Relaxed crystal structures

Fe(OH)3 (R3c), relaxed in r2SCAN+rVV10:
{"group": "R3c", "cell": {"a": 5.229, "c": 13.6}, "sites": [["Fe", "6a", 0, 0, 0], ["O", "18b", 0.3643, -0.0033, 0.255], ["H", "18b", 0.2092, -0.1165, 0.3029]]}

Fe(OH)3 (P63), relaxed in r2SCAN+rVV10:
{"group": "P6_3", "cell": {"a": 5.164, "c": 4.454}, "sites": [["Fe", "2b", "1/3", "2/3", 0.245], ["O", "6c", 0.3512, 0.0063, 0.0098], ["H", "6c", 0.3014, 0.1118, 0.1611]]}

Fe(OH)3 (P63), relaxed in r2SCAN:
{"group": "P6_3", "cell": {"a": 5.189, "c": 4.484}, "sites": [["Fe", "2b", "1/3", "2/3", 0.245], ["O", "6c", 0.3537, 0.0063, 0.0101], ["H", "6c", 0.3043, 0.1118, 0.1594]]}
